Relaxed structures from a DFT study of Zr at the coincidence interface of Cu(111) with O-terminated α-quartz SiO2(0001)

They can include metastable forms and reference structures, such as a clean host or a free molecule. Learned potentials proposed many of the starting structures, and made any amorphous part.

A periodic cell (Cu86O36Si15Zr), relaxed in r2SCAN with the first 21 atoms held:
138
Lattice="7.585 4.3792 0 -7.585 4.3792 0 0.9284 1.6236 25.1475" pbc="T T T"
Si -5.202 5.273 21.644
Si -0.145 5.273 21.644
Si 4.911 5.273 21.644
O -0.626 3.957 22.442
O 4.431 3.957 22.442
O 1.903 8.336 22.442
O -5.014 6.44 22.781
O 0.042 6.44 22.781
O 5.099 6.44 22.781
Cu -2.304 3.803 23.806
Cu 2.752 3.803 23.806
Cu 0.224 8.182 23.806
Cu 0.218 3.717 24.172
Cu -6.228 5.935 24.248
Cu -3.625 5.899 24.156
Cu -1.172 5.935 24.248
Cu 1.432 5.899 24.156
Cu 3.885 5.936 24.248
Cu 6.489 5.899 24.156
Cu -2.31 8.096 24.172
Cu 2.747 8.097 24.172
Cu -2.05 1.428 0.994
Cu 0.512 1.446 1.005
Cu -3.321 3.59 0.985
Cu 1.735 3.59 0.984
Cu -4.577 5.809 0.992
Cu -2.014 5.827 1.003
Cu 0.48 5.808 0.992
Cu 3.04 5.826 1.004
Cu -0.792 7.969 0.981
Cu -5.825 3.599 1.061
Cu -0.771 3.598 1.063
Cu 4.285 3.601 1.062
Cu -0.777 0.715 3.048
Cu -3.301 5.098 3.045
Cu 1.749 5.094 3.048
Cu -4.559 2.906 3.088
Cu -2.053 2.906 3.068
Cu 0.493 2.904 3.087
Cu 3.002 2.908 3.064
Cu -5.829 5.1 3.057
Cu -0.775 5.1 3.059
Cu 4.277 5.103 3.061
Cu -2.033 7.29 3.081
Cu 0.477 7.287 3.058
Cu -0.79 2.189 5.115
Cu 1.751 2.193 5.128
Cu -4.558 4.399 5.113
Cu -2.042 4.391 5.112
Cu 0.481 4.387 5.12
Cu 3.002 4.392 5.113
Cu 5.532 4.401 5.115
Cu -3.313 6.585 5.105
Cu -0.774 6.581 5.115
Cu 1.744 6.578 5.105
Cu 4.282 6.577 5.14
Cu 0.487 8.772 5.104
Cu -2.046 5.878 7.14
Cu -0.787 8.082 7.144
Cu 1.768 8.069 7.13
Cu 0.475 1.488 7.17
Cu -3.285 3.684 7.189
Cu -0.788 3.654 7.161
Cu 1.738 3.666 7.181
Cu 4.255 3.695 7.158
Cu -4.559 5.879 7.188
Cu 0.486 5.863 7.164
Cu 3.006 5.867 7.169
Cu 5.532 5.87 7.229
Cu -2.069 7.379 9.148
Cu 0.501 7.38 9.13
Cu 0.453 2.963 9.24
Cu -0.812 5.116 9.153
Cu 1.743 5.147 9.233
Cu -5.854 5.166 9.183
Cu -3.273 5.176 9.241
Cu 3.02 7.352 9.182
Cu -2.032 2.977 9.33
Cu 3.012 2.993 9.256
Cu 4.231 5.154 9.26
Cu 6.808 5.185 9.283
Cu -0.785 6.608 11.013
Cu -4.612 4.482 11.141
Cu 1.744 2.231 11.18
Cu 5.524 4.442 11.217
Cu 0.413 4.508 11.211
Cu 4.233 6.606 11.238
Cu 1.731 6.664 11.212
Cu -3.282 6.666 11.271
Cu 0.473 8.813 11.308
Cu 2.976 4.444 11.444
Cu -0.783 2.281 11.469
Cu -2.102 4.452 11.461
Cu 3.06 7.649 13.187
Cu 1.095 3.374 13.253
O -2.87 4.222 13.438
O 2.703 4.249 13.483
Zr -0.338 6.854 13.49
O -0.022 8.748 13.539
O -0.488 2.517 13.645
O -2.351 6.804 13.829
O 1.637 6.618 14.166
Si -2.574 5.356 14.521
Si 7.493 5.636 14.553
Si 2.47 5.303 14.674
O -0.932 5.309 15.067
O -6.188 5.813 15.198
O 3.888 5.801 15.258
O -3.621 5.249 15.739
O 6.438 5.228 15.71
O 1.521 4.671 15.848
Si -5.125 5.382 16.346
Si 0.054 5.083 16.39
Si 4.969 5.346 16.372
O 4.505 3.928 16.989
O 1.973 8.357 16.976
O -0.573 3.842 17.154
O 0.118 6.475 17.215
O -5.054 6.539 17.456
O 5.013 6.493 17.5
Si 0.986 7.608 18.026
Si 3.522 3.261 18.103
Si -1.61 3.192 18.213
O 2.578 4.394 18.739
O -0.009 8.697 18.689
O -2.543 4.367 18.778
O -3.126 6.926 19.2
O 1.888 6.895 19.15
O -0.687 2.466 19.302
Si 7.433 5.433 19.876
Si -2.664 5.54 19.889
Si 2.399 5.538 19.87
O -6.285 5.698 20.516
O -1.209 5.772 20.531
O 3.837 5.799 20.547
O 6.339 4.932 20.942
O 1.295 5.037 20.925
O -3.753 5.051 20.957

A periodic cell (Cu87O36Si15Zr), relaxed in r2SCAN with the first 21 atoms held:
139
Lattice="7.585 4.3792 0 -7.585 4.3792 0 0.9284 1.6236 25.1475" pbc="T T T"
Si -5.202 5.273 21.644
Si -0.145 5.273 21.644
Si 4.911 5.273 21.644
O -0.626 3.957 22.442
O 4.431 3.957 22.442
O 1.903 8.336 22.442
O -5.014 6.44 22.781
O 0.042 6.44 22.781
O 5.099 6.44 22.781
Cu -2.304 3.803 23.806
Cu 2.752 3.803 23.806
Cu 0.224 8.182 23.806
Cu 0.218 3.717 24.172
Cu -6.228 5.935 24.248
Cu -3.625 5.899 24.156
Cu -1.172 5.935 24.248
Cu 1.432 5.899 24.156
Cu 3.885 5.936 24.248
Cu 6.489 5.899 24.156
Cu -2.31 8.096 24.172
Cu 2.747 8.097 24.172
Cu -2.044 1.417 0.983
Cu 0.517 1.437 0.996
Cu -3.318 3.577 0.973
Cu -0.766 3.589 1.05
Cu 1.738 3.579 0.973
Cu -4.574 5.797 0.986
Cu -2.014 5.816 0.997
Cu 0.482 5.797 0.984
Cu 3.045 5.816 0.996
Cu -0.79 7.955 0.973
Cu -5.825 3.59 1.054
Cu 4.289 3.588 1.05
Cu -2.044 2.885 3.039
Cu 3.009 2.889 3.042
Cu -5.825 5.081 3.046
Cu -3.301 5.072 3.032
Cu -0.771 5.081 3.039
Cu 1.759 5.078 3.031
Cu 4.291 5.08 3.038
Cu 6.818 5.072 3.031
Cu 0.482 7.266 3.046
Cu 0.504 2.889 3.063
Cu -2.028 7.264 3.065
Cu 3.029 7.267 3.068
Cu -0.767 2.168 5.072
Cu 1.763 2.172 5.099
Cu -4.568 4.36 5.101
Cu -2.039 4.355 5.08
Cu 0.491 4.373 5.084
Cu 3.026 4.368 5.079
Cu 5.557 4.361 5.089
Cu -3.313 6.546 5.077
Cu -0.77 6.546 5.096
Cu 4.297 6.547 5.092
Cu 1.752 6.556 5.09
Cu 0.499 8.735 5.091
Cu 0.506 1.444 7.119
Cu -3.303 3.634 7.142
Cu -0.769 3.639 7.109
Cu 4.291 3.64 7.112
Cu 1.766 3.664 7.116
Cu -2.05 5.825 7.104
Cu 5.576 5.827 7.13
Cu 3.027 5.851 7.117
Cu -0.75 8.012 7.142
Cu -4.573 5.822 7.158
Cu 0.497 5.85 7.151
Cu 1.759 8.021 7.174
Cu 0.511 2.919 9.114
Cu 3.02 2.927 9.147
Cu -0.793 5.114 9.117
Cu 4.278 5.124 9.114
Cu -2.022 7.287 9.132
Cu -2.023 2.925 9.158
Cu -5.86 5.115 9.246
Cu -3.3 5.11 9.184
Cu 6.855 5.105 9.18
Cu 1.78 5.16 9.171
Cu 3.005 7.315 9.229
Cu 0.527 7.316 9.287
Cu 0.5 4.401 11.062
Cu 5.518 4.434 11.063
Cu 4.316 6.563 11.143
Cu -0.745 2.228 11.175
Cu 1.754 2.242 11.23
Cu -2.045 4.369 11.242
Cu 3.027 4.386 11.173
Cu -4.575 4.454 11.219
Cu -0.76 6.504 11.173
Cu -3.254 6.603 11.189
Cu 0.464 8.762 11.419
Cu 1.809 6.563 11.477
Cu 3.143 2.92 13.122
Cu -1.71 7.698 13.072
Cu -3.753 3.324 13.255
O 0.039 8.488 13.379
Zr -0.072 4.037 13.527
O -2.206 4.381 13.65
O 2.352 6.643 13.644
O -0.367 2.245 14.038
O 1.88 4.121 14.177
O -2.929 6.95 14.394
Si 7.716 5.167 14.57
Si -2.429 5.508 14.816
Si 2.575 5.499 14.75
O -5.931 5.382 15.112
O 4.151 5.457 15.138
O -0.775 5.543 15.205
O 6.678 4.787 15.767
O -3.427 4.889 15.924
O 1.702 5.65 16.127
Si 5.23 5.235 16.343
Si -4.953 5.252 16.4
Si 0.167 5.487 16.583
O -0.272 4.088 17.235
O -4.91 6.644 17.217
O 5.4 6.627 17.159
O 4.666 4.058 17.269
O 2.082 8.395 17.258
O -0.109 6.744 17.522
Si -1.432 3.325 18.099
Si 3.54 3.296 18.131
Si 0.971 7.74 18.229
O -2.492 4.4 18.672
O 2.512 4.377 18.746
O 0.025 8.903 18.778
O -0.681 2.614 19.326
O -3.244 6.871 19.266
O 1.816 6.906 19.313
Si -2.679 5.488 19.872
Si 2.377 5.508 19.903
Si 7.443 5.612 19.95
O -1.23 5.745 20.534
O 3.844 5.754 20.522
O -6.268 5.842 20.575
O -3.776 4.954 20.923
O 1.304 4.983 20.976
O 6.371 5.028 20.989

A periodic cell (Cu87O36Si15Zr), relaxed in r2SCAN with the first 21 atoms held:
139
Lattice="7.585 4.3792 0 -7.585 4.3792 0 0.9284 1.6236 25.1475" pbc="T T T"
Si -5.202 5.273 21.644
Si -0.145 5.273 21.644
Si 4.911 5.273 21.644
O -0.626 3.957 22.442
O 4.431 3.957 22.442
O 1.903 8.336 22.442
O -5.014 6.44 22.781
O 0.042 6.44 22.781
O 5.099 6.44 22.781
Cu -2.304 3.803 23.806
Cu 2.752 3.803 23.806
Cu 0.224 8.182 23.806
Cu 0.218 3.717 24.172
Cu -6.228 5.935 24.248
Cu -3.625 5.899 24.156
Cu -1.172 5.935 24.248
Cu 1.432 5.899 24.156
Cu 3.885 5.936 24.248
Cu 6.489 5.899 24.156
Cu -2.31 8.096 24.172
Cu 2.747 8.097 24.172
Cu -2.048 1.413 0.98
Cu 0.513 1.433 0.994
Cu -3.323 3.572 0.968
Cu -0.772 3.585 1.048
Cu 1.736 3.574 0.97
Cu 4.287 3.583 1.048
Cu -4.579 5.793 0.981
Cu -2.017 5.811 0.995
Cu 0.479 5.792 0.983
Cu 3.04 5.811 0.996
Cu -0.793 7.95 0.971
Cu -5.829 3.584 1.051
Cu -2.057 2.877 3.035
Cu 3.005 2.88 3.037
Cu -5.836 5.073 3.038
Cu -3.311 5.064 3.023
Cu -0.778 5.073 3.035
Cu 1.754 5.067 3.029
Cu 4.285 5.07 3.034
Cu 6.811 5.063 3.024
Cu 0.477 7.254 3.045
Cu 0.494 2.883 3.055
Cu -2.032 7.253 3.063
Cu 3.021 7.256 3.063
Cu -0.786 2.158 5.058
Cu 1.749 2.164 5.081
Cu -4.586 4.35 5.086
Cu -2.056 4.348 5.066
Cu 5.552 4.343 5.082
Cu 0.482 4.362 5.078
Cu 3.022 4.354 5.076
Cu -3.318 6.534 5.074
Cu -0.773 6.529 5.103
Cu 1.745 6.533 5.091
Cu 4.278 6.529 5.087
Cu 0.486 8.72 5.083
Cu 0.477 1.435 7.087
Cu -3.333 3.618 7.109
Cu -0.793 3.636 7.084
Cu 4.293 3.622 7.113
Cu 1.756 3.657 7.101
Cu -4.592 5.819 7.126
Cu -2.054 5.807 7.111
Cu 3.015 5.818 7.14
Cu 5.552 5.803 7.114
Cu -0.757 7.985 7.148
Cu 0.495 5.823 7.177
Cu 1.739 7.988 7.153
Cu -2.061 2.911 9.098
Cu 0.481 2.93 9.06
Cu 3.016 2.936 9.125
Cu -5.893 5.073 9.144
Cu -3.341 5.098 9.138
Cu -0.794 5.09 9.149
Cu 4.274 5.089 9.144
Cu 1.772 5.132 9.247
Cu 6.829 5.068 9.153
Cu -2.033 7.252 9.153
Cu 2.989 7.289 9.215
Cu 0.507 7.285 9.333
Cu 1.714 2.184 11.038
Cu -0.771 2.175 11.052
Cu 0.492 4.363 11.143
Cu 5.52 4.371 11.099
Cu 4.316 6.536 11.124
Cu -2.125 4.366 11.161
Cu -4.644 4.464 11.171
Cu -0.806 6.471 11.223
Cu -3.322 6.575 11.203
Cu 3.028 4.357 11.274
Cu 1.795 6.593 11.484
Cu 0.422 8.756 11.475
Cu -0.813 3.561 12.957
Cu -1.89 7.547 13.144
Cu 3.722 7.722 13.142
Zr 2.309 2.38 13.525
O -0.293 8.642 13.468
O 2.582 4.263 13.633
O 2.113 6.809 13.594
O 0.3 2.438 14.111
O -2.33 3.966 14.063
O -3.337 6.488 14.166
Si 7.613 5.292 14.636
Si 2.501 5.597 14.564
Si -2.542 5.283 14.932
O -5.905 5.195 15.127
O 3.984 5.786 15.215
O -1.113 5.896 15.37
O 1.431 5.259 15.737
O 6.54 5.152 15.826
O -3.481 4.872 16.185
Si -0.016 5.362 16.439
Si 5.018 5.351 16.382
Si -5.021 5.139 16.538
O -0.532 3.938 17.007
O 4.478 3.962 17.01
O 2.483 2.191 17.294
O 1.974 8.255 17.288
O 5.097 6.531 17.47
O 0.037 6.45 17.617
Si -1.516 3.269 18.12
Si 3.46 3.264 18.066
Si 0.923 7.592 18.316
O 2.509 4.403 18.705
O -2.462 4.384 18.779
O -0.067 8.751 18.805
O -0.58 2.566 19.225
O -3.226 6.881 19.166
O 1.832 6.921 19.449
Si -2.661 5.541 19.886
Si 2.374 5.477 19.923
Si 7.447 5.555 19.909
O 3.844 5.717 20.521
O -6.252 5.767 20.52
O -1.218 5.82 20.553
O 1.293 4.92 20.972
O -3.751 5.032 20.95
O 6.373 5.063 20.988

A periodic cell (Cu86O36Si15Zr), relaxed in r2SCAN with the first 21 atoms held:
138
Lattice="7.585 4.3792 0 -7.585 4.3792 0 0.9284 1.6236 25.1475" pbc="T T T"
Si -5.202 5.273 21.644
Si -0.145 5.273 21.644
Si 4.911 5.273 21.644
O -0.626 3.957 22.442
O 4.431 3.957 22.442
O 1.903 8.336 22.442
O -5.014 6.44 22.781
O 0.042 6.44 22.781
O 5.099 6.44 22.781
Cu -2.304 3.803 23.806
Cu 2.752 3.803 23.806
Cu 0.224 8.182 23.806
Cu 0.218 3.717 24.172
Cu -6.228 5.935 24.248
Cu -3.625 5.899 24.156
Cu -1.172 5.935 24.248
Cu 1.432 5.899 24.156
Cu 3.885 5.936 24.248
Cu 6.489 5.899 24.156
Cu -2.31 8.096 24.172
Cu 2.747 8.097 24.172
Cu -2.068 1.415 0.992
Cu 0.493 1.431 1.01
Cu -3.337 3.577 0.98
Cu 1.72 3.574 0.978
Cu -4.597 5.795 0.994
Cu -2.038 5.809 1.013
Cu 0.461 5.793 0.99
Cu 3.02 5.814 1.01
Cu -0.81 7.953 0.977
Cu -5.845 3.586 1.062
Cu -0.788 3.585 1.061
Cu 4.269 3.586 1.064
Cu 1.718 5.068 3.045
Cu 6.771 5.065 3.045
Cu -2.087 2.884 3.062
Cu 0.464 2.878 3.082
Cu 2.971 2.882 3.068
Cu -5.867 5.073 3.062
Cu -3.343 5.069 3.056
Cu -0.81 5.071 3.059
Cu 4.245 5.079 3.061
Cu -2.071 7.258 3.087
Cu 0.437 7.257 3.055
Cu 2.989 7.266 3.087
Cu -0.835 2.157 5.101
Cu 1.706 2.154 5.129
Cu -4.628 4.366 5.132
Cu -2.097 4.358 5.118
Cu 0.441 4.352 5.109
Cu 2.964 4.359 5.114
Cu 5.48 4.356 5.112
Cu -3.369 6.54 5.129
Cu -0.834 6.531 5.121
Cu 1.69 6.543 5.099
Cu 4.228 6.553 5.128
Cu 0.427 8.725 5.103
Cu 0.418 1.425 7.148
Cu -0.84 3.626 7.138
Cu -0.87 7.998 7.147
Cu 1.703 3.623 7.16
Cu 4.202 3.634 7.184
Cu -3.379 3.666 7.183
Cu -4.642 5.832 7.243
Cu -2.13 5.828 7.19
Cu 0.421 5.813 7.159
Cu 2.942 5.836 7.151
Cu 5.464 5.821 7.165
Cu 1.672 8.015 7.157
Cu -2.137 2.924 9.175
Cu 0.431 2.887 9.158
Cu -0.884 5.085 9.173
Cu 1.686 5.085 9.19
Cu 4.155 5.117 9.229
Cu 6.711 5.089 9.175
Cu 0.384 7.291 9.166
Cu 2.925 7.329 9.19
Cu 2.961 2.933 9.321
Cu -5.925 5.075 9.256
Cu -2.162 7.303 9.261
Cu -3.433 5.13 9.366
Cu -0.818 2.191 11.15
Cu 0.374 4.37 11.14
Cu 1.657 6.591 11.14
Cu 1.71 2.112 11.227
Cu -2.116 4.351 11.241
Cu 5.424 4.486 11.237
Cu -0.845 6.519 11.159
Cu 4.124 6.646 11.203
Cu 0.346 8.731 11.229
Cu 2.9 4.406 11.382
Cu -3.336 6.594 11.502
Zr -5.006 4.013 13.044
Cu -2.059 2.688 13.099
Cu -1.195 7.749 13.231
Cu 1.004 3.403 13.262
O 2.602 4.359 13.353
O 0.424 8.76 13.447
O -2.716 6.785 13.665
O -3.125 4.241 13.847
O 2.232 6.875 14.146
O -0.388 2.506 14.164
Si 2.686 5.382 14.582
Si -2.481 5.529 14.644
Si 7.756 5.468 14.654
O -0.906 5.45 15.055
O 4.225 5.509 15.094
O -5.827 5.58 15.12
O 1.633 4.91 15.734
O 6.721 4.869 15.751
O -3.351 5.496 16.021
Si 0.154 5.289 16.292
Si 5.235 5.251 16.337
Si -4.897 5.455 16.477
O 0.259 6.672 17.125
O 4.658 4.001 17.16
O -0.364 4.083 17.21
O 5.322 6.604 17.206
O 2.217 8.475 17.187
O 2.493 2.362 17.409
Si -1.456 3.306 18.108
Si 1.073 7.714 18.062
Si 3.552 3.347 18.151
O -2.51 4.357 18.729
O 2.615 4.499 18.746
O 0.031 8.795 18.662
O -3.194 6.89 19.237
O -0.643 2.534 19.257
O 1.842 6.957 19.252
Si -2.671 5.499 19.875
Si 7.442 5.504 19.862
Si 2.39 5.59 19.911
O -6.287 5.742 20.539
O -1.223 5.753 20.532
O 3.826 5.84 20.586
O -3.765 4.998 20.94
O 1.298 5.025 20.945
O 6.328 4.979 20.899

A periodic cell (Cu87O36Si15), relaxed in r2SCAN with the first 21 atoms held:
138
Lattice="7.585 4.3792 0 -7.585 4.3792 0 0.9284 1.6236 25.1475" pbc="T T T"
Si -5.202 5.273 21.644
Si -0.145 5.273 21.644
Si 4.911 5.273 21.644
O -0.626 3.957 22.442
O 4.431 3.957 22.442
O 1.903 8.336 22.442
O -5.014 6.44 22.781
O 0.042 6.44 22.781
O 5.099 6.44 22.781
Cu -2.304 3.803 23.806
Cu 2.752 3.803 23.806
Cu 0.224 8.182 23.806
Cu 0.218 3.717 24.172
Cu -6.228 5.935 24.248
Cu -3.625 5.899 24.156
Cu -1.172 5.935 24.248
Cu 1.432 5.899 24.156
Cu 3.885 5.936 24.248
Cu 6.489 5.899 24.156
Cu -2.31 8.096 24.172
Cu 2.747 8.097 24.172
Cu -2.068 1.405 1.01
Cu 0.489 1.421 1.029
Cu -3.336 3.565 0.992
Cu 1.722 3.566 0.992
Cu -4.596 5.783 1.014
Cu -2.04 5.799 1.031
Cu 0.461 5.783 1.012
Cu 3.016 5.8 1.031
Cu -0.808 7.944 0.992
Cu -5.847 3.577 1.081
Cu -0.788 3.577 1.079
Cu 4.268 3.576 1.08
Cu -2.086 2.864 3.096
Cu 0.462 2.863 3.117
Cu 2.971 2.863 3.102
Cu -3.343 5.048 3.089
Cu 1.715 5.05 3.086
Cu 6.771 5.048 3.081
Cu -5.869 5.056 3.101
Cu -0.811 5.055 3.098
Cu 4.246 5.057 3.096
Cu -2.07 7.24 3.121
Cu 0.439 7.24 3.1
Cu 2.987 7.243 3.12
Cu -0.834 2.134 5.155
Cu 1.701 2.135 5.182
Cu -4.63 4.333 5.178
Cu -2.099 4.328 5.164
Cu 0.435 4.329 5.171
Cu 2.962 4.331 5.164
Cu 5.488 4.328 5.169
Cu -3.367 6.511 5.171
Cu -0.834 6.509 5.183
Cu 1.689 6.516 5.164
Cu 4.229 6.518 5.174
Cu 0.424 8.705 5.162
Cu 0.415 1.405 7.224
Cu -3.387 3.615 7.24
Cu -0.852 3.6 7.216
Cu 1.692 3.609 7.243
Cu 4.203 3.595 7.227
Cu -2.128 5.785 7.25
Cu 2.938 5.8 7.224
Cu 5.473 5.79 7.24
Cu -0.856 7.965 7.245
Cu 1.659 7.985 7.232
Cu -4.649 5.791 7.284
Cu 0.411 5.787 7.26
Cu 0.406 2.873 9.243
Cu -2.147 2.889 9.281
Cu -5.948 5.045 9.338
Cu -0.898 5.042 9.298
Cu 4.166 5.046 9.27
Cu 6.73 5.041 9.292
Cu 1.681 5.089 9.341
Cu -2.157 7.253 9.315
Cu 2.89 7.277 9.277
Cu 2.948 2.883 9.359
Cu -3.404 5.079 9.398
Cu 0.402 7.247 9.35
Cu 4.096 6.5 11.203
Cu 1.633 2.123 11.285
Cu -0.857 2.156 11.267
Cu 0.363 4.327 11.266
Cu 5.409 4.419 11.322
Cu -0.896 6.487 11.267
Cu -4.697 4.335 11.381
Cu -2.152 4.278 11.434
Cu 2.9 4.305 11.43
Cu -3.394 6.529 11.535
Cu 1.615 6.536 11.478
Cu 0.352 8.719 11.457
Cu 5.279 6.509 13.222
O -2.621 4.084 13.323
O 2.328 6.788 13.268
Cu 1.013 3.282 13.418
O 2.594 4.175 13.387
Cu -1.503 7.642 13.371
O 0.084 8.546 13.43
O -3.013 6.632 13.545
O -0.457 2.356 13.972
Si 2.573 5.558 14.255
Si -2.586 5.29 14.373
Si 7.609 5.311 14.572
O 4.091 5.72 14.935
O -1.092 5.61 14.988
O -6.094 5.554 15.184
O 1.487 5.307 15.462
O -3.557 5.002 15.638
O 6.495 4.853 15.671
Si 5.044 5.331 16.222
Si 0.017 5.39 16.155
Si -4.994 5.238 16.321
O -0.385 4.046 16.971
O 4.408 4.083 16.996
O 5.226 6.637 17.145
O 2.126 8.292 17.104
O 0.048 6.635 17.184
O -4.939 6.509 17.311
Si -1.433 3.305 17.972
Si 3.526 3.249 18.064
Si 1.005 7.612 18.051
O -2.424 4.373 18.675
O 0.057 8.733 18.715
O 2.524 4.275 18.79
O -0.585 2.505 19.088
O -3.077 6.904 19.12
O 1.818 6.795 19.175
Si -2.643 5.509 19.816
Si 7.454 5.518 19.826
Si 2.373 5.459 19.881
O -1.225 5.757 20.544
O -6.305 5.769 20.565
O 3.807 5.756 20.554
O -3.786 5.043 20.864
O 6.328 5.053 20.885
O 1.299 4.984 20.979

A periodic cell (Cu86O36Si15Zr), relaxed in r2SCAN with the first 21 atoms held:
138
Lattice="7.585 4.3792 0 -7.585 4.3792 0 0.9284 1.6236 25.1475" pbc="T T T"
Si -5.202 5.273 21.644
Si -0.145 5.273 21.644
Si 4.911 5.273 21.644
O -0.626 3.957 22.442
O 4.431 3.957 22.442
O 1.903 8.336 22.442
O -5.014 6.44 22.781
O 0.042 6.44 22.781
O 5.099 6.44 22.781
Cu -2.304 3.803 23.806
Cu 2.752 3.803 23.806
Cu 0.224 8.182 23.806
Cu 0.218 3.717 24.172
Cu -6.228 5.935 24.248
Cu -3.625 5.899 24.156
Cu -1.172 5.935 24.248
Cu 1.432 5.899 24.156
Cu 3.885 5.936 24.248
Cu 6.489 5.899 24.156
Cu -2.31 8.096 24.172
Cu 2.747 8.097 24.172
Cu -2.038 1.387 0.995
Cu 0.519 1.407 1.004
Cu -3.31 3.547 0.973
Cu 1.745 3.543 0.972
Cu -4.565 5.766 0.996
Cu -2.008 5.787 1.004
Cu 0.493 5.764 0.992
Cu 3.048 5.786 1.007
Cu -0.784 7.924 0.971
Cu -5.817 3.56 1.054
Cu -0.763 3.557 1.056
Cu 4.292 3.561 1.06
Cu -3.281 5.02 3.048
Cu -0.754 5.02 3.047
Cu 1.773 5.01 3.046
Cu 6.824 5.011 3.043
Cu 0.499 7.206 3.046
Cu -2.034 2.828 3.058
Cu 0.512 2.824 3.075
Cu 3.024 2.829 3.063
Cu -5.813 5.025 3.051
Cu 4.299 5.026 3.061
Cu -2.016 7.21 3.077
Cu 3.046 7.213 3.072
Cu -0.765 2.077 5.099
Cu 1.78 2.084 5.118
Cu -4.54 4.292 5.103
Cu -2.008 4.279 5.102
Cu 0.515 4.266 5.103
Cu 3.046 4.274 5.117
Cu 5.562 4.278 5.12
Cu -3.28 6.476 5.114
Cu -0.74 6.46 5.094
Cu 1.784 6.463 5.086
Cu 4.306 6.469 5.123
Cu 0.513 8.651 5.089
Cu 0.516 1.331 7.128
Cu -1.991 5.738 7.132
Cu 0.545 5.705 7.125
Cu -0.743 7.898 7.14
Cu 1.794 7.913 7.12
Cu -0.744 3.509 7.152
Cu 1.801 3.528 7.175
Cu 4.309 3.543 7.216
Cu -3.267 3.556 7.153
Cu -4.525 5.749 7.18
Cu 3.05 5.715 7.161
Cu 5.548 5.718 7.18
Cu -0.712 4.964 9.125
Cu 6.812 4.979 9.147
Cu 0.563 7.147 9.144
Cu 0.558 2.746 9.174
Cu -2.044 2.777 9.217
Cu -5.782 4.965 9.157
Cu -3.211 5.034 9.19
Cu 1.824 4.973 9.235
Cu -2.001 7.18 9.232
Cu 3.069 7.168 9.162
Cu 3.077 2.791 9.35
Cu 4.255 5.008 9.325
Cu -4.365 4.219 11.096
Cu 0.533 4.218 11.129
Cu -0.646 6.372 11.123
Cu 0.428 8.592 11.11
Cu -0.729 2.05 11.183
Cu -1.918 4.213 11.185
Cu 5.538 4.33 11.217
Cu 1.885 6.445 11.235
Cu 1.805 1.852 11.289
Cu -3.158 6.413 11.434
Cu 3.007 4.133 11.464
Cu 1.847 8.36 12.941
Cu 0.607 2.957 13.149
Zr 4.807 6.684 13.144
Cu -1.2 7.505 13.184
O 2.701 6.458 13.369
O -2.847 6.585 13.44
O 2.288 3.878 13.479
O -0.929 1.906 14.001
O -2.711 3.993 13.998
O 0.309 8.234 14.09
Si 2.495 5.173 14.384
Si -2.662 5.496 14.601
Si 7.455 5.173 14.888
O 4.077 5.368 14.996
O -1.197 5.756 15.253
O 1.184 1.541 15.465
O 1.396 5.25 15.56
O -3.805 5.497 15.737
O 6.436 4.715 16.053
Si -0.051 5.339 16.311
Si 4.941 5.175 16.411
Si -5.229 5.427 16.472
O -0.515 3.931 16.967
O 1.978 8.318 16.984
O 4.229 3.94 17.11
O 5.027 6.572 17.223
O 0.087 6.483 17.43
O -5.183 6.455 17.701
Si -1.564 3.242 18.009
Si 1.011 7.625 18.1
Si 3.38 3.219 18.274
O -2.502 4.388 18.663
O 0.049 8.733 18.75
O 2.435 4.361 18.867
O -0.696 2.468 19.121
O 1.949 6.947 19.219
O -3.148 6.924 19.279
Si -2.664 5.489 19.857
Si 7.443 5.515 19.863
Si 2.39 5.571 19.93
O -1.212 5.715 20.514
O 3.861 5.791 20.53
O -6.3 5.796 20.561
O -3.78 4.984 20.902
O 6.347 5.019 20.929
O 1.328 5.085 21.021
